Relaxed surfaces of GaInTa4Te4 (P2/m)

Miller indices refer to the conventional cell with roughly a = 10.6 Å, b = 4.8 Å, c = 10.6 Å, beta = 88.0°. A slab's termination, or an adsorbate's site, needn't be the most stable one. Unless it was free, the lattice is the bulk crystal's, which may come from another functional.

A (100) slab (2 Ga, 2 In, 8 Ta and 8 Te atoms), relaxed in r2SCAN:
20
Lattice="4.8365 0 0 0 10.748 0 0 0 22.4359" pbc="T T F"
Te 0 1.289 7.4
In 0 4.696 7.589
Te 2.418 8.968 7.663
Ta 2.418 0.764 8.98
Ta 0 9.709 9.109
Te 2.418 3.598 9.438
Te 0 6.982 9.968
Ta 0 2.08 10.148
Ta 2.418 8.515 10.479
Ga 1.214 0 11.218
Ga 3.623 0 11.218
Ta 2.418 2.233 11.956
Ta 0 8.668 12.288
Te 0 3.766 12.468
Te 2.418 7.15 12.998
Ta 0 1.039 13.327
Ta 2.418 9.984 13.456
Te 2.418 1.779 14.773
In 0 6.052 14.846
Te 0 9.459 15.036

A (101) slab (4 Ga, 4 In, 16 Ta and 16 Te atoms), relaxed in r2SCAN:
40
Lattice="4.8365 0 0 0 14.6021 0 0 0 34.683" pbc="T T F"
In 0 0.271 7.615
Te 2.418 1.208 9.507
Te 0 12.668 9.787
Ta 0 0.643 11.114
Ta 2.418 13.511 11.263
Te 0 3.485 11.478
Ta 2.418 2.083 12.242
Te 2.418 10.803 12.201
Ta 0 12.356 12.662
Ga 1.214 0.002 13.359
Ga 3.623 0.002 13.359
Ta 0 2.243 14.05
Te 2.418 3.809 14.522
Ta 2.418 12.529 14.47
Te 0 11.092 15.227
Ta 2.418 1.104 15.45
In 0 7.725 15.39
Ta 0 13.931 15.6
Te 0 1.865 16.908
Te 2.418 13.427 17.2
Te 2.418 8.52 17.483
Te 0 5.479 17.775
Ta 0 8.016 19.083
Ta 2.418 6.241 19.233
In 0 14.222 19.293
Te 0 10.855 19.456
Te 2.418 3.536 20.161
Ta 2.418 9.417 20.213
Ta 0 5.101 20.633
Ga 1.214 7.343 21.324
Ga 3.623 7.343 21.324
Ta 0 9.591 22.021
Ta 2.418 5.262 22.441
Te 2.418 11.144 22.482
Te 0 3.86 23.205
Ta 2.418 8.436 23.42
Ta 0 6.701 23.569
Te 0 9.279 24.896
Te 2.418 6.137 25.176
In 0 7.073 27.068

A (30-1) slab (8 Ga, 8 In, 32 Ta and 32 Te atoms), relaxed in r2SCAN:
80
Lattice="4.8365 0 0 0 34.8387 0 0 0 32.7721" pbc="T T F"
Te 2.418 9.69 7.498
Te 0 12.682 8.217
Te 0 7.059 9.037
Ta 0 9.92 9.089
Ta 2.418 11.677 9.544
In 0 15.837 9.451
Ta 2.418 8.342 10.011
Te 2.418 19.816 10.828
Te 2.418 14.211 10.89
Ta 0 12.555 11.071
Ga 1.214 10.239 11.413
Ga 3.623 10.239 11.413
Te 0 22.823 11.51
Ta 0 7.931 11.755
Te 2.418 6.234 11.993
Te 0 17.229 12.427
Ta 0 20.088 12.434
In 0 26.024 12.727
Ta 2.418 12.117 12.843
Ta 2.418 21.842 12.855
Ta 2.418 8.808 13.298
Ta 2.418 18.534 13.377
Ta 0 10.564 13.742
In 0 4.884 13.826
Te 0 13.416 13.813
Te 2.418 30.052 14.085
Te 2.418 24.402 14.151
Ta 0 22.743 14.369
Te 0 7.831 14.624
Ga 1.214 20.438 14.759
Ga 3.622 20.438 14.759
Te 0 33.059 14.765
Ta 0 18.132 15.149
Te 2.418 10.794 15.384
Te 2.418 16.47 15.364
Te 0 27.461 15.68
Ta 0 30.32 15.689
In 0 1.408 16.008
Ta 2.418 22.341 16.14
Ta 2.418 32.078 16.111
Ta 2.418 28.766 16.632
Ta 2.418 19.029 16.661
In 0 14.861 16.764
Ta 0 20.787 17.083
Te 0 23.647 17.092
Te 2.418 5.475 17.388
Te 2.418 34.637 17.408
Ta 0 32.975 17.623
Te 0 18.048 18.007
Ga 1.214 30.67 18.013
Ga 3.622 30.67 18.013
Te 0 8.437 18.148
Ta 0 28.364 18.403
Te 2.418 26.705 18.622
Te 2.418 21.055 18.687
In 0 11.385 18.946
Te 0 2.852 18.959
Ta 0 5.704 19.03
Ta 2.418 32.573 19.395
Ta 2.418 7.461 19.474
Ta 2.418 4.152 19.929
Ta 2.418 29.265 19.917
In 0 25.083 20.045
Ta 0 31.02 20.338
Te 0 33.878 20.345
Te 2.418 10.035 20.779
Ta 0 8.338 21.017
Te 0 28.284 21.262
Ga 1.214 6.03 21.359
Ga 3.623 6.03 21.359
Ta 0 3.713 21.701
Te 2.418 2.057 21.882
Te 2.418 31.292 21.944
Ta 2.418 7.926 22.761
Ta 2.418 4.591 23.228
In 0 0.432 23.321
Ta 0 6.349 23.683
Te 0 9.209 23.736
Te 0 3.586 24.555
Te 2.418 6.578 25.274

A (20-1) slab (6 Ga, 6 In, 24 Ta and 24 Te atoms), relaxed in r2SCAN:
60
Lattice="4.8365 0 0 0 24.8405 0 0 0 32.1918" pbc="T T F"
Te 2.418 9.62 7.472
Te 0 12.501 8.554
Te 0 6.819 8.675
Ta 0 9.651 9.078
Ta 2.418 11.341 9.747
Ta 2.418 7.972 9.8
In 0 15.488 10.199
Ga 1.214 9.683 11.424
Ga 3.623 9.683 11.424
Ta 0 12.024 11.37
Te 2.418 13.69 11.395
Te 2.418 5.636 11.513
Ta 0 7.35 11.48
Te 2.418 19.307 12.119
Ta 2.418 8.033 13.121
Ta 2.418 11.372 13.074
In 0 4.068 13.18
Te 0 22.189 13.213
Te 0 16.517 13.337
Ta 0 19.348 13.745
Ta 0 9.723 13.775
Te 0 12.545 14.196
Te 0 6.903 14.314
Ta 2.418 21.029 14.408
Ta 2.418 17.678 14.461
In 0 0.331 14.879
Te 2.418 9.748 15.435
Ta 0 21.708 16.032
Te 2.418 23.382 16.048
Te 2.418 15.358 16.144
Ga 1.214 19.37 16.096
Ga 3.622 19.37 16.096
Ta 0 17.032 16.16
Te 2.418 4.152 16.757
In 0 13.569 17.313
Ta 2.418 21.063 17.731
Ta 2.418 17.711 17.784
Te 0 6.997 17.878
Te 0 1.355 17.996
Ta 0 4.177 18.416
Ta 0 19.393 18.447
Te 0 22.223 18.855
In 0 9.832 19.012
Te 0 16.551 18.978
Ta 2.418 2.528 19.118
Ta 2.418 5.867 19.071
Te 2.418 19.434 20.073
Ta 0 6.55 20.712
Te 2.418 8.264 20.679
Te 2.418 0.21 20.797
Ta 0 1.876 20.822
Ga 1.214 4.217 20.768
Ga 3.623 4.217 20.768
In 0 23.253 21.993
Ta 2.418 2.559 22.445
Ta 2.418 5.928 22.392
Ta 0 4.249 23.114
Te 0 7.081 23.517
Te 0 1.399 23.638
Te 2.418 4.28 24.72

A (10-1) slab (4 Ga, 4 In, 16 Ta and 16 Te atoms), relaxed in r2SCAN:
40
Lattice="4.8365 0 0 0 15.8558 0 0 0 29.8117" pbc="T T F"
Te 2.418 9.002 7.45
Te 0 5.972 7.779
Ta 0 8.56 8.996
Ta 2.418 6.745 9.192
Te 0 11.442 9.331
Te 2.418 4.009 10.144
Ta 2.418 9.979 10.13
Ta 0 5.655 10.616
Ga 1.214 7.901 11.248
Ga 3.623 7.901 11.248
In 0 2.014 11.276
In 0 13.79 11.782
Ta 0 10.155 11.881
Ta 2.418 5.825 12.385
Te 2.418 11.739 12.396
Te 0 4.393 13.192
Ta 2.418 9.029 13.322
Ta 0 7.246 13.506
Te 2.418 1.024 14.71
Te 0 9.82 14.736
Te 2.418 6.783 15.101
Te 0 13.843 15.075
Ta 0 0.561 16.306
Ta 2.418 14.634 16.49
Te 0 3.414 16.62
Ta 2.418 1.982 17.426
Te 2.418 11.924 17.416
Ta 0 13.508 17.93
In 0 9.873 18.03
In 0 5.793 18.535
Ga 1.214 15.762 18.564
Ga 3.623 15.762 18.564
Ta 0 2.152 19.196
Te 2.418 3.798 19.668
Ta 2.418 13.684 19.681
Te 0 12.221 20.481
Ta 2.418 1.062 20.62
Ta 0 15.102 20.816
Te 0 1.835 22.033
Te 2.418 14.661 22.362

A (10-2) slab (6 Ga, 6 In, 24 Ta and 24 Te atoms), relaxed in r2SCAN:
60
Lattice="4.8365 0 0 0 24.9175 0 0 0 32.0158" pbc="T T F"
Te 0 5.684 7.086
Te 2.418 8.581 8.061
In 0 0.812 8.408
Te 2.418 2.945 8.364
Ta 2.418 5.801 8.689
Ta 0 7.516 9.281
Ta 0 4.189 9.526
Te 0 9.98 10.803
Ta 2.418 8.311 10.904
Ga 1.215 5.962 11.036
Ga 3.622 5.962 11.036
Ta 2.418 3.592 11.183
Te 0 1.912 11.312
Te 2.418 21.789 12.266
Te 0 18.775 12.487
Ta 0 7.725 12.571
Ta 0 4.393 12.78
Ta 2.418 6.074 13.391
Te 2.418 8.933 13.711
Ta 0 21.315 13.778
In 0 11.106 13.897
Ta 2.418 19.46 13.918
Te 2.418 3.285 14.051
Te 0 24.179 14.177
Te 2.418 16.7 14.746
Te 0 6.201 15.004
Ta 2.418 22.698 14.976
Ta 0 18.312 15.307
In 0 14.443 15.91
Ga 1.212 20.562 16.008
Ga 3.625 20.562 16.008
In 0 1.764 16.106
Ta 0 22.812 16.709
Te 0 10.006 17.012
Ta 2.418 18.426 17.04
Te 2.418 24.425 17.27
Te 0 16.945 17.838
Te 2.418 12.922 17.965
In 0 5.101 18.119
Ta 2.418 21.664 18.098
Ta 0 19.809 18.238
Te 2.418 7.274 18.305
Ta 2.418 10.132 18.625
Ta 0 11.814 19.236
Ta 0 8.482 19.445
Te 0 22.349 19.528
Te 2.418 19.335 19.75
Te 0 14.295 20.704
Ta 2.418 12.615 20.833
Ga 1.215 10.245 20.98
Ga 3.622 10.245 20.98
Ta 2.418 7.896 21.112
Te 0 6.227 21.213
Ta 0 12.017 22.49
Ta 0 8.691 22.735
Ta 2.418 10.406 23.327
In 0 15.395 23.608
Te 2.418 13.262 23.651
Te 2.418 7.626 23.955
Te 0 10.523 24.93

A (10-2) slab (10 Ga, 10 In, 40 Ta and 40 Te atoms), relaxed in r2SCAN:
100
Lattice="4.8365 0 0 0 24.9175 0 0 0 41.3074" pbc="T T F"
Te 0 4.495 7.427
Te 2.418 7.492 7.967
Ta 2.418 4.831 8.998
Te 2.418 1.961 9.191
Ta 0 6.63 9.315
Ta 0 3.362 10.04
Te 0 9.308 10.423
In 0 23.66 10.646
Ta 2.418 7.681 10.814
Ga 1.212 5.355 11.292
Ga 3.625 5.355 11.292
Ta 2.418 3.064 11.828
Te 0 19.896 12.083
Te 0 1.479 12.187
Ta 0 7.361 12.521
Te 2.418 22.884 12.726
Ta 0 4.114 13.305
In 0 10.835 13.295
Te 2.418 8.755 13.487
Ta 2.418 5.897 13.601
Ta 2.418 20.187 13.686
Te 2.418 17.314 13.76
Ta 0 21.906 14.106
Te 2.418 3.258 14.696
Ta 0 18.651 14.673
Te 0 6.267 15.174
In 0 13.868 15.321
Te 0 24.524 15.325
Ta 2.418 22.91 15.589
Ga 1.214 20.57 16.022
Ga 3.623 20.57 16.022
Ta 2.418 18.273 16.455
Te 0 10.171 16.697
Te 0 16.669 16.735
Ta 0 22.509 17.336
Te 2.418 13.151 17.409
Ta 0 19.254 17.98
In 0 1.196 18.201
In 0 5.314 18.322
Te 2.418 7.558 18.307
Ta 2.418 10.435 18.322
Ta 2.418 21.012 18.34
Te 2.418 23.885 18.282
Ta 0 12.163 18.758
Ta 0 8.911 19.292
Te 2.418 18.328 19.328
Te 0 21.327 19.942
Te 0 14.756 20.028
Ta 2.418 13.137 20.282
Ga 1.216 10.805 20.654
Ga 3.62 10.805 20.654
Ta 2.418 8.472 21.026
Te 0 6.853 21.279
Te 0 0.282 21.366
Te 2.418 3.281 21.979
Ta 0 12.698 22.015
Ta 0 9.446 22.55
Ta 2.418 0.597 22.968
Ta 2.418 11.174 22.985
Te 2.418 14.051 23
In 0 16.295 22.986
Te 2.418 22.642 23.026
In 0 20.413 23.107
Ta 0 2.355 23.327
Te 2.418 8.458 23.899
Ta 0 24.018 23.971
Te 0 4.94 24.572
Te 0 11.438 24.61
Ta 2.418 3.336 24.853
Ga 1.214 1.04 25.285
Ga 3.623 1.04 25.285
Ta 2.418 23.616 25.718
In 0 7.741 25.986
Te 0 22.002 25.982
Te 0 15.342 26.133
Ta 0 2.958 26.634
Te 2.418 18.351 26.611
Ta 0 24.62 27.201
Te 2.418 4.295 27.548
Ta 2.418 1.422 27.621
Ta 2.418 15.712 27.707
Te 2.418 12.854 27.82
In 0 10.774 28.012
Ta 0 17.495 28.003
Te 2.418 23.642 28.581
Ta 0 14.248 28.787
Te 0 20.13 29.12
Te 0 1.713 29.225
Ta 2.418 18.545 29.48
Ga 1.212 16.254 30.015
Ga 3.625 16.254 30.015
Ta 2.418 13.928 30.493
In 0 22.867 30.661
Te 0 12.301 30.884
Ta 0 18.247 31.267
Ta 0 14.979 31.992
Te 2.418 19.648 32.116
Ta 2.418 16.779 32.309
Te 2.418 14.117 33.34
Te 0 17.114 33.881
